Relaxed crystal structures

YFeGe2 (P21/m), relaxed in r2SCAN:
{"group": "P2_1/m", "cell": {"a": 4.321, "b": 4.196, "c": 8.292, "beta": 103.56}, "sites": [["Y", "2e", 0.1366, 0.25, 0.2147], ["Fe", "2e", 0.369, 0.25, 0.6227], ["Ge", "2e", 0.423, 0.25, 0.9056], ["Ge", "2e", 0.7991, 0.25, 0.4996]]}

FeGe (P213), relaxed in r2SCAN:
{"group": "P2_13", "cell": {"a": 4.723}, "sites": [["Fe", "4a", 0.1354, 0.1354, 0.1354], ["Ge", "4a", 0.8426, 0.8426, 0.8426]]}

YFe2H6 (F-43m), relaxed in r2SCAN:
{"group": "F-43m", "cell": {"a": 6.565}, "sites": [["Fe", "4a", 0, 0, 0], ["Y", "4c", 0.25, 0.25, 0.25], ["Fe", "4d", 0.75, 0.75, 0.75], ["H", "24f", 0.2393, 0, 0]]}

YFe2H6 (P4/nmm), relaxed in r2SCAN:
{"group": "P4/nmm", "origin": 2, "cell": {"a": 4.793, "c": 6.157}, "sites": [["Y", "2a", 0.75, 0.25, 0], ["Fe", "2b", 0.75, 0.25, 0.5], ["Fe", "2c", 0.25, 0.25, 0.2589], ["H", "8j", 0.4855, 0.4855, 0.2706], ["H", "2c", 0.25, 0.25, -0.0017], ["H", "2c", 0.25, 0.25, 0.5037]]}

YFe2S4 (P-1), relaxed in r2SCAN:
{"group": "P-1", "cell": {"a": 3.918, "b": 6.292, "c": 6.415, "alpha": 98.86, "beta": 97.2, "gamma": 99.06}, "sites": [["Y", "1a", 0, 0, 0], ["Fe", "2i", 0.3807, 0.7155, 0.5392], ["S", "2i", 0.1247, 0.3818, 0.2901], ["S", "2i", 0.47, 0.1017, 0.7438]]}

FeGe2N4 (I-42d), relaxed in r2SCAN:
{"group": "I-42d", "cell": {"a": 6.791, "c": 7.057}, "sites": [["Fe", "4b", 0, 0, 0.5], ["Ge", "8d", 0.1178, 0.25, 0.125], ["N", "16e", 0.2765, 0.4696, 0.1564]]}

Y3Fe2S8 (R-3m), relaxed in r2SCAN:
{"group": "R-3m", "cell": {"a": 7.872, "c": 17.438}, "sites": [["Y", "9e", 0.5, 0, 0], ["Fe", "6c", 0, 0, 0.1147], ["S", "6c", 0, 0, 0.2493], ["S", "18h", 0.1606, -0.1606, 0.0848]]}

Ti3Fe9Ge4 (Pm-3m), relaxed in r2SCAN:
{"group": "Pm-3m", "cell": {"a": 5.825}, "sites": [["Fe", "1a", 0, 0, 0], ["Ti", "3c", 0, 0.5, 0.5], ["Ge", "1b", 0.5, 0.5, 0.5], ["Ge", "3d", 0.5, 0, 0], ["Fe", "8g", 0.2441, 0.2441, 0.2441]]}

FeIrGe (F-43m), relaxed in PBE:
{"group": "F-43m", "cell": {"a": 5.818}, "sites": [["Ge", "4a", 0, 0, 0], ["Fe", "4b", 0.5, 0.5, 0.5], ["Ir", "4c", 0.25, 0.25, 0.25]]}

FeIrGe (F-43m), relaxed in r2SCAN:
{"group": "F-43m", "cell": {"a": 5.787}, "sites": [["Ge", "4a", 0, 0, 0], ["Fe", "4b", 0.5, 0.5, 0.5], ["Ir", "4c", 0.25, 0.25, 0.25]]}

FePtGe (F-43m), relaxed in r2SCAN:
{"group": "F-43m", "cell": {"a": 5.882}, "sites": [["Ge", "4a", 0, 0, 0], ["Fe", "4b", 0.5, 0.5, 0.5], ["Pt", "4c", 0.25, 0.25, 0.25]]}

FeRhGe (F-43m), relaxed in r2SCAN:
{"group": "F-43m", "cell": {"a": 5.753}, "sites": [["Ge", "4a", 0, 0, 0], ["Fe", "4b", 0.5, 0.5, 0.5], ["Rh", "4c", 0.25, 0.25, 0.25]]}
